Relaxed point defects in YNbSe2O8 (Cmce)

Each is one defect in a periodic cell, named by the atoms that it adds and removes. Nearby atoms may have rearranged, and its site needn't be the most stable one. Unless it was free, the lattice is the bulk crystal's, which may come from another functional.

Zr in place of one Nb atom (Nb15O128Se32Y16Zr, charge -1), loosely relaxed in r2SCAN:
192
Lattice="7.5825 -7.9638 0 -7.5825 -7.9638 0 0 0 -21.5733" pbc="T T T"
Y -1.927 -11.933 -21.551
Y -1.868 -7.952 -21.554
Y 5.71 -7.953 -21.552
Y 1.925 -3.974 -21.553
Y 1.925 -11.934 -21.543
Y 1.855 -7.952 -21.546
Y -5.728 -7.95 -21.541
Y -1.929 -3.975 -21.55
O -0.023 -15.274 -20.376
O -1.329 -9.915 -20.408
O 1.325 -9.917 -20.402
O -5.124 -5.935 -20.384
O -2.469 -5.943 -20.403
O 2.454 -5.938 -20.395
O 5.11 -5.931 -20.391
O -1.334 -1.96 -20.378
O 1.331 -1.957 -20.378
O -3.79 -11.312 -20.346
O 3.791 -11.315 -20.337
O -0.012 -7.339 -20.335
O -3.796 -8.068 -20.156
O 3.783 -8.066 -20.155
O 0.001 -4.087 -20.157
O -0.003 -12.042 -20.146
Se -0.003 -10.451 -19.451
Se -3.79 -6.485 -19.445
Se 3.782 -6.481 -19.445
Se 0 -2.507 -19.44
Se -0.027 -14.736 -18.742
Se 3.836 -10.775 -18.707
Se -3.801 -10.74 -18.729
Se -0.005 -6.783 -18.707
O 2.456 -11.65 -18.17
O -2.429 -11.632 -18.192
O -6.3 -7.726 -18.219
O -1.345 -7.717 -18.173
O 1.331 -7.737 -18.195
O 6.213 -7.731 -18.228
O -2.48 -3.859 -18.199
O 2.501 -3.78 -18.18
O -3.746 -7.933 -16.751
O 0.016 -11.82 -16.735
O 3.744 -7.818 -16.69
O -0.013 -3.972 -16.745
O 5.662 -9.837 -16.329
O -1.949 -13.791 -16.248
O 1.92 -13.757 -16.163
Nb -1.796 -11.97 -16.228
Zr -5.705 -7.975 -16.164
Nb -1.919 -7.997 -16.153
Nb 5.689 -8.004 -16.217
Nb 1.876 -7.938 -16.171
Nb -1.797 -4.018 -16.212
Nb 1.993 -11.92 -16.141
O -1.799 -9.825 -16.062
O 1.78 -9.783 -16.117
O -2.039 -5.831 -16.068
O 1.934 -5.815 -16.146
Nb 2.01 -3.947 -16.134
O 1.72 -1.967 -16.068
O -3.752 -11.749 -15.666
O 3.791 -11.707 -15.661
O -0.02 -7.683 -15.709
O -0.112 -15.748 -15.625
O -1.293 -11.808 -14.188
O 1.344 -11.719 -14.159
O 5.079 -7.771 -14.204
O -1.313 -3.655 -14.209
O -2.458 -7.779 -14.137
O -5.099 -7.704 -14.116
O 2.424 -7.742 -14.146
O 1.316 -3.899 -14.136
Se -0.01 -10.788 -13.655
Se 3.778 -6.798 -13.656
Se 0.082 -2.807 -13.651
Se -3.762 -6.776 -13.613
Se 0.007 -14.444 -12.912
Se -3.772 -10.467 -12.916
Se 3.805 -10.449 -12.908
Se 0.022 -6.484 -12.912
O 0.01 -8.069 -12.202
O -3.775 -4.078 -12.217
O 3.806 -4.087 -12.205
O 0.007 -0.105 -12.212
O -1.325 -13.907 -11.965
O 1.331 -13.9 -11.956
O 0 -11.318 -12.022
O -5.111 -9.923 -11.984
O -2.446 -9.924 -11.969
O 2.472 -9.921 -11.959
O 5.126 -9.913 -11.95
O -3.761 -7.308 -11.976
O 3.801 -7.338 -12.024
O -1.316 -5.931 -11.981
O 0.007 -3.343 -12.019
O 1.339 -5.945 -11.944
Y -1.855 -11.94 -10.804
Y 1.875 -11.935 -10.817
Y -5.64 -7.951 -10.821
Y -1.909 -7.95 -10.804
Y 1.939 -7.956 -10.809
Y 5.665 -7.951 -10.809
Y -1.851 -3.966 -10.816
Y 1.874 -3.975 -10.812
O 0.011 -12.535 -9.551
O -1.326 -9.97 -9.624
O 1.345 -9.973 -9.625
O -3.782 -8.557 -9.551
O -5.115 -5.985 -9.624
O -2.436 -5.982 -9.621
O 2.464 -5.987 -9.62
O 5.136 -5.986 -9.621
O 0.01 -4.568 -9.551
O -1.323 -2.002 -9.622
O 1.35 -2.004 -9.635
O 3.802 -8.552 -9.548
O 0.015 -15.801 -9.393
O -3.783 -11.821 -9.387
O 3.803 -11.819 -9.396
O 0.014 -7.843 -9.381
Se 0.01 -9.432 -8.689
Se -3.778 -5.44 -8.694
Se 3.799 -5.443 -8.687
Se 0.018 -1.46 -8.696
Se 0.013 -13.124 -7.949
Se -3.787 -9.142 -7.95
Se 3.801 -9.14 -7.947
Se 0.006 -5.154 -7.948
O -1.321 -12.185 -7.385
O 1.336 -12.174 -7.384
O -5.117 -8.198 -7.387
O -2.459 -8.195 -7.386
O 2.468 -8.2 -7.385
O 5.125 -8.191 -7.382
O -1.321 -4.207 -7.384
O 1.335 -4.21 -7.385
O 0.004 -8.149 -5.896
O -3.785 -4.166 -5.892
O 3.797 -4.166 -5.893
O 0.002 -0.184 -5.892
Nb -1.888 -11.939 -5.391
Nb 1.903 -11.94 -5.391
O -1.892 -10.115 -5.393
O 1.904 -10.115 -5.389
Nb -5.688 -7.958 -5.394
Nb -1.897 -7.957 -5.393
Nb 1.894 -7.958 -5.394
Nb 5.686 -7.957 -5.386
O -5.686 -6.133 -5.393
O -1.886 -6.132 -5.395
O 1.897 -6.133 -5.394
O 5.692 -6.132 -5.383
Nb -1.889 -3.975 -5.39
Nb 1.903 -3.976 -5.392
O -1.894 -2.151 -5.389
O 1.905 -2.151 -5.389
O 0.005 -12.124 -4.887
O -3.788 -8.14 -4.888
O 3.794 -8.142 -4.886
O 0.006 -4.16 -4.885
O -2.459 -12.172 -3.396
O 2.465 -12.179 -3.397
O -6.251 -8.197 -3.396
O -1.328 -8.195 -3.4
O 1.331 -8.197 -3.399
O 6.254 -8.2 -3.394
O -2.458 -4.217 -3.395
O 2.465 -4.218 -3.397
Se 0 -9.139 -2.837
Se -3.789 -5.16 -2.833
Se 3.798 -5.157 -2.836
Se 0.003 -1.18 -2.835
Se 0 -13.408 -2.092
Se -3.801 -9.425 -2.093
Se 3.788 -9.429 -2.091
Se -0.002 -5.444 -2.097
O -0.001 -11.822 -1.393
O -3.8 -7.839 -1.396
O 3.784 -7.841 -1.399
O -0.003 -3.857 -1.398
O 1.335 -13.95 -1.157
O -1.343 -13.949 -1.167
O -5.135 -9.969 -1.155
O -2.462 -9.968 -1.165
O 2.451 -9.971 -1.16
O 5.122 -9.97 -1.152
O -0.002 -8.553 -1.235
O -1.34 -5.986 -1.165
O 1.332 -5.987 -1.161
O -3.793 -4.572 -1.231
O 3.791 -4.574 -1.233
O -0.002 -0.596 -1.232

Zr in place of one Nb atom (Nb15O128Se32Y16Zr, charge +1), loosely relaxed in r2SCAN:
192
Lattice="7.5825 -7.9638 0 -7.5825 -7.9638 0 0 0 -21.5733" pbc="T T T"
O 1.305 -9.928 -20.452
O 1.306 -1.953 -20.47
O -0.023 -15.332 -20.386
O 3.777 -11.358 -20.351
O -1.376 -9.947 -20.396
O -2.46 -5.96 -20.416
O 5.114 -5.954 -20.432
O -5.141 -5.94 -20.432
O 2.432 -5.945 -20.42
O -1.367 -1.977 -20.403
O -3.827 -11.398 -20.277
O -0.026 -7.393 -20.342
O -0.01 -12.063 -20.189
O -3.814 -8.08 -20.217
O 3.772 -8.078 -20.189
O 0.006 -4.092 -20.177
Se -0.007 -10.476 -19.494
Se -3.81 -6.501 -19.507
Se 3.775 -6.489 -19.502
Se 0.002 -2.496 -19.499
Se -0.006 -14.707 -18.802
Se 3.842 -10.744 -18.767
Se -3.707 -10.637 -18.758
Se -0.045 -6.789 -18.751
O 2.44 -11.564 -18.165
O -6.268 -7.664 -18.216
O 1.322 -7.684 -18.175
O 6.251 -7.677 -18.19
O -2.487 -3.822 -18.19
O -2.497 -11.681 -18.11
O -1.334 -7.758 -18.146
O 2.403 -3.304 -18.051
O -3.713 -8.168 -16.768
O 3.733 -7.881 -16.802
O -0.027 -11.835 -16.718
O 0.021 -3.924 -16.699
O 5.696 -9.817 -16.305
Nb 5.531 -8.009 -16.292
O 2.12 -5.774 -16.265
O 1.897 -13.683 -16.2
Nb 1.903 -11.812 -16.186
Nb 1.807 -7.917 -16.173
Zr -5.556 -7.699 -16.215
O -2.094 -5.838 -16.15
Nb -1.893 -4.022 -16.205
Nb 1.923 -4 -16.186
O -1.907 -13.82 -16.09
Nb -1.874 -11.972 -16.143
O 1.718 -9.741 -16.126
Nb -1.889 -8.025 -16.144
O -1.622 -9.816 -15.994
O 3.774 -11.664 -15.716
O -3.799 -11.564 -15.711
O 0.014 -7.53 -15.725
O 7.568 -7.952 -15.591
O 0.775 -1.26 -15.648
O 5.059 -7.839 -14.266
O -1.296 -3.728 -14.25
O 1.368 -3.581 -14.271
O -1.309 -11.804 -14.154
O 1.329 -11.657 -14.203
O -2.39 -7.766 -14.165
O 2.442 -7.647 -14.229
O -4.988 -7.548 -14.18
Se -0.03 -10.777 -13.596
Se 3.835 -6.805 -13.635
Se -0.02 -2.743 -13.61
Se -3.64 -6.725 -13.542
Se 0.042 -14.463 -12.868
Se -3.764 -10.474 -12.865
Se 3.813 -10.483 -12.865
Se 0.036 -6.509 -12.855
O 0.038 -8.098 -12.166
O -3.769 -4.108 -12.174
O 3.802 -4.105 -12.185
O 0.043 -0.125 -12.182
O 0.035 -3.467 -12.06
O -1.326 -13.944 -11.966
O 0.028 -11.374 -12.004
O 5.17 -9.954 -11.951
O -3.721 -7.375 -11.968
O 3.814 -7.419 -12.049
O 1.355 -13.916 -11.909
O -2.414 -9.955 -11.935
O -5.098 -9.928 -11.935
O 2.488 -9.941 -11.922
O -1.318 -5.977 -11.941
O 1.369 -5.965 -11.925
Y -1.844 -11.974 -10.755
Y 5.689 -7.986 -10.759
Y -1.835 -4.003 -10.759
Y 1.89 -3.991 -10.755
Y 1.898 -11.96 -10.734
Y -5.619 -7.969 -10.749
Y -1.884 -7.995 -10.718
Y 1.953 -7.98 -10.74
O -1.295 -10.011 -9.585
O 1.365 -10.004 -9.583
O -5.087 -6.013 -9.58
O -2.421 -6.017 -9.583
O 2.483 -6.013 -9.594
O 5.139 -6.022 -9.613
O -1.298 -2.035 -9.611
O 1.356 -2.03 -9.602
O 0.019 -12.594 -9.541
O -3.766 -8.615 -9.534
O 3.82 -8.603 -9.547
O 0.023 -4.614 -9.542
O 0.025 -15.829 -9.359
O -3.763 -11.85 -9.357
O 3.831 -11.849 -9.353
O 0.035 -7.879 -9.335
Se 3.817 -5.474 -8.657
Se 0.025 -1.489 -8.66
Se 0.033 -9.47 -8.638
Se -3.752 -5.47 -8.643
Se 0.016 -13.146 -7.922
Se -3.778 -9.164 -7.915
Se 3.808 -9.16 -7.929
Se 0.015 -5.172 -7.925
O -1.323 -12.199 -7.391
O 1.335 -12.174 -7.387
O -5.113 -8.208 -7.389
O -2.452 -8.198 -7.386
O 2.476 -8.203 -7.397
O 5.135 -8.202 -7.392
O -1.319 -4.221 -7.389
O 1.338 -4.209 -7.387
O 0.005 -8.144 -5.897
O -3.786 -4.158 -5.892
O 3.795 -4.163 -5.894
O 0.005 -0.177 -5.896
Nb -1.891 -11.938 -5.397
Nb 1.9 -11.933 -5.392
O -1.892 -10.114 -5.404
O 1.898 -10.109 -5.39
Nb -5.684 -7.952 -5.396
Nb -1.892 -7.954 -5.393
Nb 1.9 -7.952 -5.402
Nb 5.689 -7.954 -5.397
O -5.68 -6.128 -5.393
O -1.89 -6.13 -5.389
O 1.9 -6.129 -5.402
O 5.69 -6.13 -5.385
Nb -1.889 -3.973 -5.394
Nb 1.9 -3.97 -5.392
O -1.888 -2.149 -5.394
O 1.9 -2.147 -5.385
O 0.004 -12.123 -4.89
O -3.787 -8.143 -4.892
O 3.794 -8.144 -4.897
O 0.006 -4.162 -4.887
O -2.46 -12.173 -3.395
O 2.466 -12.17 -3.396
O -6.256 -8.195 -3.399
O -1.334 -8.215 -3.398
O 1.329 -8.185 -3.399
O 6.246 -8.204 -3.403
O -2.455 -4.217 -3.395
O 2.462 -4.221 -3.396
Se 0.009 -9.155 -2.867
Se -3.79 -5.169 -2.864
Se 3.795 -5.17 -2.858
Se -0.003 -1.194 -2.873
Se -0.02 -13.422 -2.144
Se -3.793 -9.457 -2.145
Se 3.783 -9.452 -2.142
Se -0.009 -5.466 -2.136
O -3.796 -7.863 -1.459
O -0.023 -11.838 -1.434
O 3.779 -7.864 -1.441
O -0.013 -3.878 -1.433
O -0.015 -0.64 -1.256
O -1.348 -13.971 -1.202
O 1.317 -13.962 -1.207
O -5.131 -9.989 -1.207
O -2.479 -9.995 -1.173
O 2.446 -9.989 -1.204
O 5.107 -9.995 -1.188
O -0.008 -8.599 -1.249
O -1.339 -6.01 -1.192
O 1.32 -6.004 -1.19
O -3.795 -4.616 -1.244
O 3.784 -4.608 -1.24
Y 1.91 -11.945 -0.052
Y -5.731 -7.961 -0.069
Y -1.879 -7.976 -0.052
Y -1.938 -11.958 -0.031
Y 1.852 -7.966 -0.041
Y 5.699 -7.977 -0.049
Y -1.93 -3.993 -0.034
Y 1.912 -3.978 -0.043

Zr in place of one Nb atom (Nb15O128Se32Y16Zr, atomic moments summing to 0.8 μB), loosely relaxed in r2SCAN:
192
Lattice="7.5825 -7.9638 0 -7.5825 -7.9638 0 0 0 -21.5733" pbc="T T T"
O -0.025 -15.312 -20.377
O -1.34 -9.925 -20.414
O 1.327 -9.924 -20.424
O -5.131 -5.941 -20.404
O -2.465 -5.949 -20.421
O 2.451 -5.944 -20.409
O 5.118 -5.943 -20.412
O -1.342 -1.971 -20.392
O 1.332 -1.964 -20.402
O -3.789 -11.342 -20.344
O 3.793 -11.343 -20.338
O -0.012 -7.361 -20.34
O -0.001 -12.05 -20.171
O -3.799 -8.076 -20.174
O 3.784 -8.075 -20.176
O 0.003 -4.095 -20.176
Se -0.001 -10.461 -19.478
Se -3.793 -6.49 -19.474
Se 3.786 -6.489 -19.474
Se 0.002 -2.512 -19.467
Se -0.032 -14.727 -18.767
Se 3.848 -10.76 -18.733
Se -3.785 -10.732 -18.749
Se -0.007 -6.777 -18.731
O -2.441 -11.652 -18.178
O 2.467 -11.614 -18.153
O -6.304 -7.694 -18.201
O -1.347 -7.701 -18.167
O 1.324 -7.725 -18.184
O 6.213 -7.712 -18.208
O -2.473 -3.839 -18.182
O 2.486 -3.72 -18.166
O -3.752 -7.9 -16.76
O 0.023 -11.804 -16.735
O 3.743 -7.785 -16.692
O -0.003 -3.935 -16.728
O 5.659 -9.819 -16.315
O -1.941 -13.782 -16.221
O 1.921 -13.73 -16.161
Nb -1.784 -11.956 -16.228
Nb -1.94 -7.98 -16.169
Nb 5.694 -7.98 -16.209
Zr -5.704 -7.922 -16.16
Nb 1.881 -7.912 -16.175
O 1.89 -5.798 -16.164
Nb -1.814 -3.993 -16.203
Nb 1.991 -11.896 -16.143
O -1.825 -9.816 -16.096
O 1.785 -9.761 -16.111
O -2 -5.819 -16.084
Nb 1.992 -3.888 -16.14
O 1.743 -1.935 -16.044
O -3.759 -11.772 -15.675
O 3.803 -11.698 -15.659
O -0.023 -7.681 -15.709
O -0.105 -15.74 -15.624
O -1.294 -11.774 -14.204
O 1.342 -11.698 -14.172
O -2.462 -7.771 -14.164
O 5.074 -7.767 -14.214
O 2.424 -7.707 -14.164
O -1.314 -3.65 -14.215
O -5.095 -7.663 -14.129
O 1.315 -3.882 -14.149
Se -0.007 -10.774 -13.631
Se -3.749 -6.766 -13.589
Se 3.785 -6.789 -13.634
Se 0.076 -2.806 -13.626
Se 0.011 -14.449 -12.886
Se -3.772 -10.477 -12.891
Se 3.803 -10.458 -12.882
Se 0.019 -6.492 -12.886
O 0.01 -8.079 -12.182
O -3.779 -4.088 -12.194
O 3.804 -4.097 -12.186
O 0.01 -0.112 -12.196
O -1.331 -13.915 -11.955
O 0 -11.344 -12.02
O -5.118 -9.932 -11.972
O -2.442 -9.933 -11.954
O 3.799 -7.363 -12.022
O -3.757 -7.343 -11.975
O -1.326 -5.943 -11.968
O 0.004 -3.372 -12.014
O 1.335 -13.907 -11.932
O 2.466 -9.928 -11.942
O 5.13 -9.923 -11.936
O 1.339 -5.952 -11.928
Y -1.856 -11.951 -10.773
Y 1.876 -11.945 -10.78
Y -5.642 -7.961 -10.789
Y -1.907 -7.963 -10.767
Y 1.936 -7.965 -10.775
Y 5.668 -7.961 -10.781
Y -1.854 -3.979 -10.783
Y 1.875 -3.985 -10.778
O -1.322 -9.983 -9.607
O 1.343 -9.984 -9.606
O -5.112 -5.998 -9.606
O -2.44 -5.995 -9.603
O 2.467 -5.998 -9.604
O 5.133 -5.998 -9.608
O -1.323 -2.014 -9.607
O 1.344 -2.016 -9.62
O 0.01 -12.56 -9.544
O -3.783 -8.583 -9.544
O 3.803 -8.573 -9.542
O 0.008 -4.59 -9.543
O 0.014 -15.812 -9.374
O -3.782 -11.832 -9.368
O 3.803 -11.831 -9.374
O 0.014 -7.854 -9.358
Se 0.011 -9.444 -8.665
Se -3.779 -5.453 -8.671
Se 3.8 -5.455 -8.668
Se 0.015 -1.472 -8.676
Se 0.011 -13.134 -7.935
Se -3.786 -9.153 -7.935
Se 3.801 -9.15 -7.935
Se 0.006 -5.164 -7.935
O -1.322 -12.187 -7.386
O 1.335 -12.177 -7.386
O -5.118 -8.203 -7.388
O -2.46 -8.197 -7.386
O 2.468 -8.203 -7.387
O 5.125 -8.193 -7.382
O -1.322 -4.212 -7.385
O 1.335 -4.212 -7.386
O 0.002 -8.148 -5.896
O -3.784 -4.165 -5.893
O 3.798 -4.165 -5.894
O 0.001 -0.183 -5.892
Nb -1.886 -11.937 -5.391
Nb 1.906 -11.938 -5.394
O -1.892 -10.112 -5.394
O 1.906 -10.114 -5.391
Nb -5.696 -7.957 -5.398
Nb -1.904 -7.955 -5.39
Nb 1.887 -7.957 -5.398
Nb 5.678 -7.955 -5.385
O -5.688 -6.132 -5.397
O -1.886 -6.13 -5.394
O 1.896 -6.132 -5.396
O 5.694 -6.13 -5.383
Nb -1.886 -3.973 -5.39
Nb 1.905 -3.974 -5.394
O -1.894 -2.149 -5.39
O 1.907 -2.149 -5.39
O 0.006 -12.12 -4.888
O -3.79 -8.137 -4.888
O 3.792 -8.139 -4.886
O 0.007 -4.157 -4.886
O -2.458 -12.174 -3.397
O 2.465 -12.185 -3.398
O -6.25 -8.199 -3.398
O -1.33 -8.197 -3.399
O 1.33 -8.2 -3.4
O 6.254 -8.203 -3.395
O -2.457 -4.218 -3.396
O 2.465 -4.221 -3.398
Se -0.001 -9.149 -2.851
Se 3.798 -5.167 -2.851
Se 0.003 -1.19 -2.851
Se -3.788 -5.17 -2.848
Se 0 -13.419 -2.118
Se -3.797 -9.437 -2.115
Se 3.787 -9.44 -2.116
Se -0.001 -5.455 -2.118
O 0 -11.833 -1.416
O 3.784 -7.851 -1.423
O -3.798 -7.85 -1.417
O -0.002 -3.868 -1.419
O -1.339 -13.961 -1.187
O 1.331 -13.961 -1.176
O -5.128 -9.98 -1.173
O -2.462 -9.979 -1.179
O 2.454 -9.981 -1.179
O 5.119 -9.981 -1.172
O -0.003 -8.575 -1.243
O -1.336 -5.997 -1.183
O 1.33 -5.997 -1.176
O -3.792 -4.594 -1.24
O 3.791 -4.596 -1.241
O -0.001 -0.62 -1.241
Y -1.925 -11.944 -0.013
Y 1.925 -11.943 -0.005
Y -5.725 -7.959 -0.003
Y -1.871 -7.962 -0.011
Y 1.858 -7.96 -0.007
Y 5.708 -7.964 -0.016
Y -1.926 -3.985 -0.011
Y 1.925 -3.983 -0.012

V in place of one Nb atom (Nb15O128Se32VY16), loosely relaxed in r2SCAN:
192
Lattice="7.5825 -7.9638 0 -7.5825 -7.9638 0 0 0 -21.5733" pbc="T T T"
Y -1.917 -11.946 -21.568
Y 1.934 -11.944 -21.566
Y -5.705 -7.965 -21.569
Y -1.855 -7.963 -21.565
Y 1.88 -7.959 -21.558
Y -1.917 -3.976 -21.552
Y 1.935 -3.981 -21.566
Y 5.745 -7.958 -21.536
O -1.331 -9.93 -20.382
O 1.342 -9.926 -20.383
O -5.115 -5.948 -20.387
O -2.449 -5.942 -20.378
O 2.471 -5.943 -20.386
O 5.136 -5.945 -20.407
O -1.319 -1.96 -20.391
O 1.343 -1.968 -20.418
O 0.047 -15.342 -20.274
O -3.787 -11.337 -20.327
O 3.791 -11.325 -20.332
O 0.007 -7.344 -20.333
O 0.007 -12.057 -20.157
O -3.78 -8.078 -20.16
O 3.808 -8.073 -20.139
O 0.011 -4.091 -20.145
Se 0.006 -10.475 -19.451
Se 3.813 -6.48 -19.454
Se 0.021 -2.497 -19.457
Se -3.785 -6.496 -19.45
Se 0.098 -14.769 -18.657
Se -3.765 -10.757 -18.719
Se 3.755 -10.75 -18.724
Se 0.002 -6.768 -18.725
O -2.496 -11.785 -18.168
O 2.46 -11.753 -18.18
O -1.335 -7.717 -18.177
O 1.322 -7.726 -18.169
O -2.464 -3.681 -18.168
O 2.431 -3.664 -18.164
O -6.196 -7.801 -18.106
O 6.283 -7.677 -18.122
O -0.03 -11.793 -16.677
O 3.825 -7.824 -16.711
O -0.005 -3.764 -16.678
O -3.91 -7.782 -16.636
O -1.968 -9.776 -16.28
O -1.914 -5.814 -16.257
O 1.87 -13.831 -16.206
Nb 1.888 -12.022 -16.187
Nb -1.905 -11.945 -16.172
O 1.891 -9.815 -16.19
O -5.689 -9.653 -16.185
V -5.55 -8 -16.227
Nb -1.784 -7.958 -16.153
Nb 2.041 -7.999 -16.232
O 1.867 -5.804 -16.194
Nb -1.907 -3.977 -16.188
Nb 1.888 -3.989 -16.182
O -1.961 -13.772 -16.078
O 5.706 -9.791 -16.095
Nb 5.871 -7.96 -16.105
O 0.087 -15.747 -15.716
O 3.778 -11.799 -15.68
O -3.828 -11.722 -15.678
O -0.007 -7.832 -15.649
O -5.179 -7.774 -14.281
O 1.305 -11.765 -14.194
O -1.355 -11.629 -14.192
O -2.501 -7.709 -14.231
O 2.487 -7.716 -14.215
O 5.149 -7.739 -14.152
O -1.326 -3.813 -14.187
O 1.33 -3.669 -14.203
Se -3.878 -6.804 -13.704
Se 0.025 -10.752 -13.642
Se 3.817 -6.776 -13.641
Se -0.047 -2.793 -13.64
Se -0.006 -14.456 -12.91
Se -3.815 -10.46 -12.904
Se 3.783 -10.477 -12.911
Se -0.019 -6.479 -12.906
O -0.016 -8.073 -12.223
O -3.804 -4.096 -12.204
O 3.775 -4.09 -12.216
O -0.011 -0.112 -12.2
O -3.845 -7.38 -12.09
O -1.339 -13.904 -11.973
O 1.327 -13.911 -11.978
O -0.007 -11.327 -12.034
O -2.479 -9.923 -11.966
O 2.444 -9.927 -11.982
O 5.116 -9.933 -11.974
O 3.779 -7.345 -12.029
O -1.347 -5.947 -11.955
O 1.32 -5.942 -11.974
O -0.013 -3.376 -12.034
O -5.14 -9.931 -11.948
Y -1.878 -11.939 -10.806
Y 1.852 -11.942 -10.796
Y -5.673 -7.965 -10.791
Y -1.956 -7.958 -10.823
Y 1.912 -7.959 -10.803
Y 5.644 -7.961 -10.797
Y -1.88 -3.984 -10.79
Y 1.853 -3.978 -10.795
O -0.012 -12.541 -9.556
O -1.353 -9.973 -9.634
O 1.316 -9.971 -9.635
O -3.801 -8.556 -9.556
O 3.779 -8.568 -9.558
O -5.146 -5.995 -9.627
O -2.484 -5.999 -9.637
O 2.447 -5.997 -9.626
O 5.116 -5.994 -9.63
O -0.01 -4.59 -9.553
O -1.348 -2.016 -9.626
O 1.319 -2.015 -9.616
O -0.017 -15.814 -9.382
O -3.801 -11.831 -9.39
O 3.774 -11.831 -9.383
O -0.023 -7.844 -9.404
Se -0.021 -9.428 -8.699
Se -3.81 -5.457 -8.689
Se 3.783 -5.454 -8.69
Se -0.017 -1.474 -8.681
Se -0.007 -13.124 -7.948
Se -3.795 -9.143 -7.949
Se 3.783 -9.148 -7.949
Se -0.002 -5.175 -7.946
O -1.332 -12.175 -7.39
O 1.327 -12.184 -7.392
O -5.121 -8.196 -7.39
O -2.463 -8.202 -7.389
O 2.456 -8.199 -7.392
O 5.115 -8.203 -7.396
O -1.334 -4.232 -7.391
O 1.325 -4.222 -7.392
O -0.001 -8.155 -5.893
O -3.792 -4.175 -5.896
O 3.791 -4.173 -5.895
O 0 -0.192 -5.898
Nb -1.895 -11.947 -5.391
Nb 1.897 -11.946 -5.393
O -1.898 -10.122 -5.385
O 1.897 -10.122 -5.392
Nb -5.689 -7.963 -5.393
Nb -1.897 -7.965 -5.389
Nb 1.894 -7.964 -5.394
Nb 5.686 -7.965 -5.397
O -5.689 -6.139 -5.392
O -1.896 -6.141 -5.386
O 1.893 -6.14 -5.394
O 5.69 -6.141 -5.401
Nb -1.895 -3.983 -5.393
Nb 1.897 -3.982 -5.394
O -1.898 -2.159 -5.4
O 1.897 -2.158 -5.394
O 0 -12.135 -4.889
O -3.792 -8.152 -4.888
O 3.792 -8.151 -4.893
O 0 -4.169 -4.891
O -2.458 -12.198 -3.395
O 2.463 -12.187 -3.393
O -6.254 -8.2 -3.396
O -1.326 -8.205 -3.39
O 1.334 -8.2 -3.394
O 6.252 -8.205 -3.398
O -2.459 -4.215 -3.396
O 2.464 -4.225 -3.395
Se 0.008 -9.149 -2.838
Se -3.785 -5.164 -2.838
Se 3.791 -5.176 -2.841
Se 0.001 -1.183 -2.837
Se 0.012 -13.421 -2.099
Se -3.778 -9.438 -2.105
Se 3.811 -9.429 -2.088
Se 0.004 -5.455 -2.096
O 0.011 -11.832 -1.404
O -3.777 -7.852 -1.404
O 3.812 -7.845 -1.384
O 0.006 -3.869 -1.396
O -1.314 -13.963 -1.151
O 1.348 -13.96 -1.161
O -5.114 -9.98 -1.172
O -2.447 -9.981 -1.16
O 2.473 -9.973 -1.155
O 5.143 -9.975 -1.152
O 0.011 -8.57 -1.229
O -1.329 -5.996 -1.155
O 1.34 -5.998 -1.161
O -3.782 -4.581 -1.23
O 3.798 -4.592 -1.235
O 0.007 -0.594 -1.231
